Relaxed structures: Pnma Co2Si(101) on F-43m ZnS(110)

2 cells of Co2Si(101) on 3 of ZnS(110), with [010] along [1-10]; the film is strained by +3.8% and −4.9% in the plane and +1.0% along its normal. The learned potential PET-MAD placed the film on the substrate, for up to three pairs of terminations. DFT then relaxed up to 6 Å on each side of the interface, with the rest of the substrate held and the rest of the film rigid, and the same atoms of each slab alone.

The interface (48 Co, 30 S, 24 Si and 30 Zn atoms), relaxed in r2SCAN+rVV10:
132
Lattice="3.7975 0 0 0 16.1114 0 0 0 43.2" pbc="T T F"
S 3.796 4.121 6.864
S 3.796 9.491 6.864
S 3.796 14.861 6.864
Zn 1.896 3.067 7.43
Zn 1.896 8.438 7.43
Zn 1.896 13.809 7.43
Zn 0.002 5.366 8.805
Zn 0.002 10.737 8.805
Zn 0.002 16.107 8.805
S 1.9 1.343 8.906
S 1.9 6.714 8.906
S 1.9 12.084 8.906
Zn 1.9 2.696 10.813
S 0.001 4.047 10.763
Zn 1.9 8.066 10.813
S 0.001 9.418 10.763
Zn 1.9 13.437 10.813
S 0.001 14.788 10.763
Zn 0 0 12.683
S 1.899 1.343 12.683
Zn 0 5.37 12.683
S 1.899 6.713 12.683
Zn 0 10.741 12.683
S 1.899 12.084 12.683
Zn 1.899 2.685 14.582
S 0 4.028 14.582
Zn 1.899 8.056 14.582
S 0 9.398 14.582
Zn 1.899 13.426 14.582
S 0 14.769 14.582
Zn 0 0 16.481
S 1.899 1.343 16.481
Zn 0 5.37 16.481
S 1.899 6.713 16.481
Zn 0 10.741 16.481
S 1.899 12.084 16.481
Zn 1.899 2.685 18.379
S 0 4.028 18.379
Zn 1.899 8.056 18.379
S 0 9.398 18.379
Zn 1.899 13.426 18.379
S 0 14.769 18.379
S 1.892 6.622 20.188
Zn 3.79 10.82 20.206
Zn 3.795 5.329 20.27
S 1.895 12.118 20.259
Zn 0.021 16.108 20.347
S 1.918 1.381 20.384
Zn 1.834 8.09 21.923
S 3.726 9.329 21.937
S 0.061 4.135 22.248
Zn 1.944 13.369 22.238
Zn 1.971 2.764 22.281
S 0.036 14.723 22.261
S 1.608 11.714 23.826
Zn 3.604 5.693 23.945
S 1.764 7.082 24.029
Zn 3.471 10.277 24.016
S 2.188 2.015 24.533
Zn 0.264 14.999 24.548
Co 2.261 8.496 25.638
Co 2.213 0.264 25.685
Co 0.319 1.903 25.818
Co 2.253 11.536 25.999
Si 0.336 12.821 26.026
Co 2.262 3.509 26.106
Si 0.4 4.673 26.096
Co 2.382 6.055 26.22
Co 0.323 9.808 26.258
Co 2.227 14.057 26.325
Si 0.346 7.649 26.718
Si 0.323 15.822 26.802
Si 2.224 1.764 27.532
Si 2.221 9.882 27.587
Co 0.341 3.369 27.899
Co 0.289 11.487 27.891
Co 0.344 5.914 28.128
Co 2.233 7.625 28.127
Si 2.241 4.692 28.234
Co 0.319 13.986 28.164
Co 2.222 15.679 28.156
Si 2.209 12.748 28.254
Co 0.326 1.145 28.719
Co 0.328 9.199 28.738
Co 2.23 2.806 29.568
Co 2.22 10.881 29.595
Si 0.332 7.303 29.95
Si 0.325 15.363 29.965
Co 0.329 4.377 30.104
Co 2.227 6.061 30.062
Co 0.326 12.448 30.114
Co 2.222 14.119 30.088
Co 2.226 0.509 30.384
Co 2.232 8.559 30.382
Si 0.329 2.182 30.732
Si 0.326 10.24 30.731
Si 2.226 4.33 31.522
Si 2.226 12.386 31.522
Co 0.327 6.023 31.871
Co 0.327 14.079 31.871
Co 2.226 2.133 32.124
Co 2.226 10.189 32.124
Co 0.325 0.463 32.203
Co 0.325 8.518 32.203
Si 2.225 7.272 32.29
Si 2.225 15.328 32.29
Co 0.327 3.7 32.625
Co 0.327 11.756 32.625
Co 2.224 5.412 33.531
Co 2.224 13.468 33.531
Si 0.326 1.863 33.995
Si 0.326 9.918 33.995
Co 2.223 0.593 34.09
Co 0.328 6.961 34.14
Co 2.223 8.649 34.09
Co 0.328 15.017 34.14
Co 2.225 3.12 34.32
Co 2.225 11.175 34.32
Si 0.326 4.708 34.597
Si 0.326 12.764 34.597
Si 2.225 7.146 35.788
Si 2.225 15.202 35.788
Co 0.325 0.533 35.891
Co 0.325 8.588 35.891
Co 2.224 4.783 36.006
Co 2.224 12.839 36.006
Co 0.328 3.057 36.085
Co 0.328 11.113 36.085
Si 2.226 1.832 36.263
Si 2.226 9.888 36.263
Co 0.324 6.03 36.383
Co 0.324 14.085 36.383

The strained slab of Pnma Co2Si(101) alone (48 Co and 24 Si atoms), relaxed in r2SCAN+rVV10:
72
Lattice="3.7975 0 0 0 16.1114 0 0 0 24" pbc="T T F"
Co 2.233 0.535 6.722
Co 2.233 8.591 6.722
Si 0.335 4.715 6.767
Si 0.335 12.771 6.767
Co 0.335 1.722 7.119
Co 2.233 3.472 7.054
Co 0.335 9.778 7.119
Co 2.233 11.528 7.054
Co 2.233 5.983 7.214
Si 0.335 7.39 7.242
Co 2.233 14.039 7.214
Si 0.335 15.446 7.243
Si 2.233 1.814 8.536
Si 2.233 9.87 8.536
Co 0.335 3.409 8.774
Co 0.335 11.464 8.774
Co 0.335 5.948 9.023
Co 2.233 7.602 8.976
Co 0.335 14.003 9.023
Co 2.233 15.657 8.976
Si 2.233 4.686 9.118
Si 2.233 12.742 9.118
Co 0.335 1.117 9.589
Co 0.335 9.173 9.589
Co 2.233 2.849 10.495
Co 2.233 10.905 10.495
Si 0.335 7.306 10.819
Si 0.334 15.361 10.819
Co 2.233 6.072 10.94
Co 2.233 14.128 10.94
Co 0.335 4.404 10.982
Co 0.335 12.459 10.982
Co 2.233 0.513 11.25
Co 2.233 8.568 11.25
Si 0.335 2.18 11.587
Si 0.335 10.236 11.587
Si 2.234 4.344 12.393
Si 2.234 12.4 12.393
Co 0.335 6.037 12.742
Co 0.335 14.092 12.742
Co 2.234 2.147 12.995
Co 2.234 10.203 12.995
Co 0.333 0.476 13.075
Co 0.333 8.532 13.075
Si 2.233 7.286 13.161
Si 2.233 15.342 13.161
Co 0.335 3.714 13.496
Co 0.335 11.769 13.496
Co 2.232 5.426 14.402
Co 2.232 13.482 14.402
Si 0.334 1.876 14.866
Si 0.334 9.932 14.866
Co 2.231 0.607 14.961
Co 0.336 6.974 15.011
Co 2.231 8.663 14.961
Co 0.336 15.03 15.011
Co 2.233 3.133 15.191
Co 2.233 11.189 15.191
Si 0.334 4.722 15.468
Si 0.334 12.778 15.468
Si 2.233 7.16 16.659
Si 2.233 15.216 16.659
Co 0.334 0.546 16.762
Co 0.334 8.602 16.762
Co 2.232 4.797 16.878
Co 2.232 12.853 16.878
Co 0.336 3.071 16.956
Co 0.336 11.126 16.956
Si 2.234 1.846 17.134
Si 2.234 9.902 17.134
Co 0.332 6.043 17.254
Co 0.332 14.099 17.254

The interface (48 Co, 30 S, 24 Si and 30 Zn atoms), relaxed in r2SCAN+rVV10:
132
Lattice="3.7975 0 0 0 16.1114 0 0 0 43.2" pbc="T T F"
S 3.796 4.121 6.753
S 3.796 9.491 6.753
S 3.796 14.861 6.753
Zn 1.896 3.067 7.318
Zn 1.896 8.438 7.318
Zn 1.896 13.809 7.318
Zn 0.002 5.366 8.693
Zn 0.002 10.737 8.693
Zn 0.002 16.107 8.693
S 1.9 1.343 8.795
S 1.9 6.714 8.795
S 1.9 12.084 8.795
Zn 1.9 2.696 10.701
S 0.001 4.047 10.652
Zn 1.9 8.066 10.701
S 0.001 9.418 10.652
Zn 1.9 13.437 10.701
S 0.001 14.788 10.652
Zn 0 0 12.572
S 1.899 1.343 12.572
Zn 0 5.37 12.572
S 1.899 6.713 12.572
Zn 0 10.741 12.572
S 1.899 12.084 12.572
Zn 1.899 2.685 14.47
S 0 4.028 14.47
Zn 1.899 8.056 14.47
S 0 9.398 14.47
Zn 1.899 13.426 14.47
S 0 14.769 14.47
Zn 0 0 16.369
S 1.899 1.343 16.369
Zn 0 5.37 16.369
S 1.899 6.713 16.369
Zn 0 10.741 16.369
S 1.899 12.084 16.369
Zn 1.899 2.685 18.268
S 0 4.028 18.268
Zn 1.899 8.056 18.268
S 0 9.398 18.268
Zn 1.899 13.426 18.268
S 0 14.769 18.268
S 1.839 1.288 20.096
Zn 0.023 5.464 20.094
S 1.925 6.774 20.218
Zn 0.009 10.694 20.191
S 1.899 12.061 20.181
Zn 3.737 16.085 20.199
Zn 1.734 2.71 21.877
S 3.655 4.008 21.872
Zn 1.835 13.571 21.931
S 0.124 9.319 22.089
S 3.743 14.878 22.165
Zn 2.023 7.935 22.3
Zn 0.511 10.839 23.776
S 2.072 1.656 23.886
S 2.51 12.327 23.893
Zn 3.672 4.871 23.954
S 1.656 6.462 24.142
Zn 2.794 15.46 24.486
Si 0.773 1.198 25.622
Co 2.242 10.942 25.582
Co 2.763 2.803 25.743
Si 0.723 9.276 25.688
Co 2.438 13.382 25.804
Co 2.615 5.383 26.009
Co 0.837 7.143 26.088
Co 0.792 15.126 26.146
Si 0.771 4.115 26.247
Si 0.563 12.305 26.407
Co 2.669 0.648 26.821
Co 2.673 8.814 26.784
Co 0.781 2.28 27.578
Co 0.815 10.393 27.628
Si 2.675 6.796 27.748
Si 2.74 14.749 27.731
Co 2.68 3.908 27.972
Co 0.77 5.57 28.028
Co 2.681 11.996 27.965
Co 0.845 13.658 28.174
Co 0.76 8.058 28.346
Co 0.81 16.099 28.359
Si 2.687 1.728 28.746
Si 2.697 9.793 28.755
Si 0.785 3.849 29.447
Si 0.774 11.873 29.482
Co 2.68 5.517 29.779
Co 2.724 13.559 29.819
Co 0.794 1.639 30.097
Co 2.679 7.994 30.117
Co 0.782 9.689 30.111
Co 2.703 16.056 30.125
Si 0.782 6.748 30.24
Si 0.808 14.816 30.276
Co 2.689 3.23 30.606
Co 2.677 11.284 30.622
Co 0.795 4.859 31.511
Co 0.795 12.915 31.511
Si 2.694 1.343 31.911
Si 2.694 9.399 31.911
Co 0.795 0.099 32.036
Co 0.795 8.155 32.036
Co 2.694 6.457 32.069
Co 2.694 14.512 32.069
Co 0.795 2.59 32.309
Co 0.795 10.645 32.309
Si 2.694 4.269 32.64
Si 2.694 12.324 32.64
Si 0.796 6.417 33.461
Si 0.796 14.472 33.461
Co 2.694 0.027 33.84
Co 2.694 8.083 33.84
Co 2.693 2.559 34.08
Co 0.797 4.197 34.062
Co 2.693 10.615 34.08
Co 0.797 12.253 34.062
Si 0.795 1.265 34.175
Si 0.795 9.321 34.175
Co 2.695 5.701 34.56
Co 2.695 13.757 34.56
Co 0.794 7.472 35.493
Co 0.794 15.528 35.493
Co 0.796 2.622 35.905
Co 0.796 10.677 35.905
Co 2.694 1.079 35.967
Co 2.694 9.135 35.967
Si 2.696 3.838 36.052
Si 2.696 11.893 36.052
Co 0.799 5.187 36.196
Co 0.799 13.243 36.196
Si 2.692 6.846 36.489
Si 2.692 14.902 36.489

The strained slab of Pnma Co2Si(101) alone (48 Co and 24 Si atoms), relaxed in r2SCAN+rVV10:
72
Lattice="3.7975 0 0 0 16.1114 0 0 0 24" pbc="T T F"
Si 0.764 1.279 6.572
Si 0.764 9.334 6.572
Co 2.663 2.941 6.856
Co 2.663 10.997 6.856
Si 0.764 4.274 6.952
Si 0.764 12.33 6.952
Co 2.663 5.48 7.136
Co 0.764 7.053 7.091
Co 2.663 13.537 7.136
Co 0.764 15.109 7.091
Co 2.663 0.685 7.582
Co 2.663 8.741 7.582
Co 0.764 2.405 8.523
Co 0.764 10.46 8.523
Si 2.663 6.848 8.839
Si 2.663 14.904 8.84
Co 2.663 3.928 8.992
Co 0.764 5.573 8.993
Co 2.663 11.984 8.992
Co 0.764 13.629 8.993
Co 0.764 0.051 9.228
Co 0.764 8.106 9.228
Si 2.663 1.703 9.601
Si 2.663 9.759 9.601
Si 0.764 3.852 10.415
Si 0.764 11.908 10.415
Co 2.663 5.518 10.752
Co 2.663 13.574 10.752
Co 0.764 1.649 11.014
Co 2.663 8.015 11.035
Co 0.764 9.705 11.014
Co 2.663 16.071 11.035
Si 0.764 6.776 11.163
Si 0.764 14.831 11.163
Co 2.663 3.227 11.547
Co 2.663 11.283 11.547
Co 0.764 4.88 12.435
Co 0.764 12.935 12.435
Si 2.664 1.364 12.835
Si 2.664 9.42 12.835
Co 0.764 0.12 12.961
Co 2.664 6.478 12.994
Co 0.764 8.176 12.961
Co 2.664 14.534 12.994
Co 0.764 2.611 13.234
Co 0.764 10.666 13.234
Si 2.664 4.29 13.564
Si 2.664 12.345 13.564
Si 0.765 6.438 14.385
Si 0.765 14.493 14.385
Co 2.663 0.048 14.764
Co 2.663 8.104 14.764
Co 2.662 2.58 15.005
Co 0.766 4.218 14.986
Co 2.662 10.636 15.005
Co 0.766 12.274 14.986
Si 0.764 1.286 15.099
Si 0.764 9.342 15.099
Co 2.664 5.722 15.484
Co 2.664 13.778 15.484
Co 0.763 7.493 16.417
Co 0.763 15.549 16.417
Co 0.765 2.643 16.83
Co 0.765 10.698 16.83
Co 2.663 1.1 16.891
Co 2.663 9.156 16.891
Si 2.665 3.859 16.976
Si 2.665 11.914 16.976
Co 0.768 5.208 17.12
Co 0.768 13.264 17.12
Si 2.661 6.867 17.413
Si 2.661 14.923 17.413

The interface (48 Co, 30 S, 24 Si and 30 Zn atoms), relaxed in r2SCAN+rVV10:
132
Lattice="3.7975 0 0 0 16.1114 0 0 0 43.2" pbc="T T F"
S 3.796 4.121 6.512
S 3.796 9.491 6.512
S 3.796 14.861 6.512
Zn 1.896 3.067 7.077
Zn 1.896 8.438 7.077
Zn 1.896 13.809 7.077
Zn 0.002 5.366 8.452
Zn 0.002 10.737 8.452
Zn 0.002 16.107 8.452
S 1.9 1.343 8.554
S 1.9 6.714 8.554
S 1.9 12.084 8.554
S 0.001 4.047 10.411
S 0.001 9.418 10.411
S 0.001 14.788 10.411
Zn 1.9 2.696 10.46
Zn 1.9 8.066 10.46
Zn 1.9 13.437 10.46
Zn 0 0 12.331
S 1.899 1.343 12.331
Zn 0 5.37 12.331
S 1.899 6.713 12.331
Zn 0 10.741 12.331
S 1.899 12.084 12.331
Zn 1.899 2.685 14.229
S 0 4.028 14.229
Zn 1.899 8.056 14.229
S 0 9.398 14.229
Zn 1.899 13.426 14.229
S 0 14.769 14.229
Zn 0 0 16.128
S 1.899 1.343 16.128
Zn 0 5.37 16.128
S 1.899 6.713 16.128
Zn 0 10.741 16.128
S 1.899 12.084 16.128
Zn 1.899 2.685 18.027
S 0 4.028 18.027
Zn 1.899 8.056 18.027
S 0 9.398 18.027
Zn 1.899 13.426 18.027
S 0 14.769 18.027
Zn 3.794 10.819 19.835
S 1.902 6.643 19.876
S 1.897 12.102 19.899
Zn 0.023 0.008 19.976
S 1.926 1.365 19.987
Zn 0.008 5.299 19.973
Zn 1.907 8.082 21.646
S 0.008 9.423 21.632
Zn 1.877 13.414 21.782
S 0.11 4.08 21.941
S 3.771 14.709 21.883
Zn 2.008 2.687 21.953
S 2.297 7.126 23.716
S 1.682 1.214 23.784
Zn 0.398 5.603 23.777
Zn 3.219 9.896 23.767
S 1.577 12.095 23.781
Zn 0.4 15.344 24.138
Co 0.951 2.388 25.501
Si 2.859 3.706 25.509
Co 0.955 10.558 25.476
Si 2.912 11.812 25.541
Co 2.764 0.645 25.584
Co 2.712 8.448 25.57
Co 0.943 13.112 25.716
Co 0.959 4.828 25.985
Si 2.868 14.584 26.118
Si 2.91 6.352 26.242
Si 0.892 8.723 26.858
Si 0.923 0.657 26.965
Co 2.87 2.264 27.338
Co 2.863 10.297 27.255
Co 0.984 6.494 27.63
Co 2.863 12.842 27.589
Co 0.978 14.543 27.603
Co 2.832 4.738 27.737
Si 0.967 11.588 27.654
Si 0.947 3.486 27.834
Co 2.845 8.045 28.122
Co 2.856 16.076 28.095
Co 0.967 1.607 29.033
Co 0.968 9.709 28.968
Si 2.86 6.198 29.422
Si 2.869 14.212 29.392
Co 2.865 11.274 29.515
Co 0.968 12.941 29.507
Co 2.861 3.192 29.585
Co 0.959 4.933 29.571
Co 0.957 7.439 29.84
Co 0.968 15.442 29.835
Si 2.864 0.988 30.159
Si 2.863 9.084 30.15
Si 0.964 3.158 30.962
Si 0.964 11.214 30.962
Co 2.861 4.848 31.295
Co 2.861 12.903 31.295
Co 0.964 0.973 31.575
Co 2.861 7.346 31.618
Co 0.964 9.028 31.575
Co 2.861 15.402 31.618
Si 0.963 6.089 31.74
Si 0.963 14.145 31.74
Co 2.862 2.552 32.115
Co 2.862 10.608 32.115
Co 0.96 4.186 32.968
Co 0.96 12.242 32.968
Si 2.86 0.686 33.429
Si 2.86 8.741 33.429
Co 2.861 5.809 33.516
Co 0.96 7.506 33.523
Co 2.861 13.865 33.516
Co 0.96 15.562 33.523
Co 0.961 1.921 33.816
Co 0.961 9.977 33.816
Si 2.86 3.584 34.138
Si 2.86 11.64 34.138
Si 0.963 5.656 34.81
Si 0.963 13.712 34.81
Co 2.859 7.378 35.343
Co 2.859 15.434 35.343
Co 2.861 1.849 35.521
Co 2.861 9.905 35.521
Co 0.962 3.514 35.556
Co 0.962 11.569 35.556
Si 0.961 0.637 35.801
Si 0.961 8.693 35.801
Co 2.862 5.038 35.939
Co 2.862 13.094 35.939
Co 0.961 6.622 36.71
Co 0.961 14.677 36.71

The strained slab of Pnma Co2Si(101) alone (48 Co and 24 Si atoms), relaxed in r2SCAN+rVV10:
72
Lattice="3.7975 0 0 0 16.1114 0 0 0 25.6" pbc="T T F"
Si 2.882 3.612 7.122
Si 2.883 11.669 7.122
Co 2.882 0.672 7.353
Co 0.984 2.384 7.351
Co 2.882 8.728 7.353
Co 0.984 10.44 7.351
Co 0.984 4.904 7.543
Co 0.984 12.96 7.543
Si 2.882 6.5 7.826
Si 2.883 14.555 7.826
Si 0.984 0.588 8.666
Si 0.984 8.643 8.666
Co 2.883 2.266 9.06
Co 2.883 10.322 9.06
Co 2.882 4.786 9.326
Co 0.984 6.463 9.312
Co 2.883 12.841 9.327
Co 0.984 14.518 9.312
Si 0.984 3.531 9.407
Si 0.984 11.587 9.407
Co 2.882 8.016 9.826
Co 2.883 16.072 9.826
Co 0.984 1.647 10.716
Co 0.984 9.703 10.716
Si 2.882 6.162 11.107
Si 2.882 14.218 11.107
Co 0.984 4.904 11.235
Co 0.984 12.96 11.235
Co 2.883 3.225 11.261
Co 2.883 11.28 11.261
Co 0.984 7.409 11.538
Co 0.983 15.465 11.538
Si 2.883 1.019 11.858
Si 2.883 9.075 11.858
Si 0.985 3.166 12.666
Si 0.985 11.222 12.666
Co 2.882 4.856 12.999
Co 2.882 12.912 12.999
Co 0.985 0.981 13.279
Co 2.881 7.354 13.322
Co 0.985 9.037 13.279
Co 2.881 15.41 13.322
Si 0.984 6.097 13.444
Si 0.984 14.153 13.444
Co 2.883 2.56 13.819
Co 2.883 10.616 13.819
Co 0.981 4.194 14.672
Co 0.981 12.25 14.672
Si 2.88 0.694 15.133
Si 2.88 8.75 15.133
Co 2.882 5.817 15.22
Co 0.981 7.515 15.227
Co 2.882 13.873 15.22
Co 0.981 15.57 15.227
Co 0.982 1.93 15.52
Co 0.982 9.986 15.52
Si 2.881 3.593 15.842
Si 2.881 11.648 15.842
Si 0.984 5.664 16.514
Si 0.984 13.72 16.514
Co 2.88 7.386 17.048
Co 2.88 15.442 17.048
Co 2.881 1.857 17.225
Co 2.881 9.913 17.225
Co 0.983 3.522 17.26
Co 0.983 11.578 17.26
Si 0.982 0.646 17.506
Si 0.982 8.701 17.506
Co 2.883 5.047 17.643
Co 2.883 13.102 17.643
Co 0.981 6.63 18.414
Co 0.981 14.686 18.414
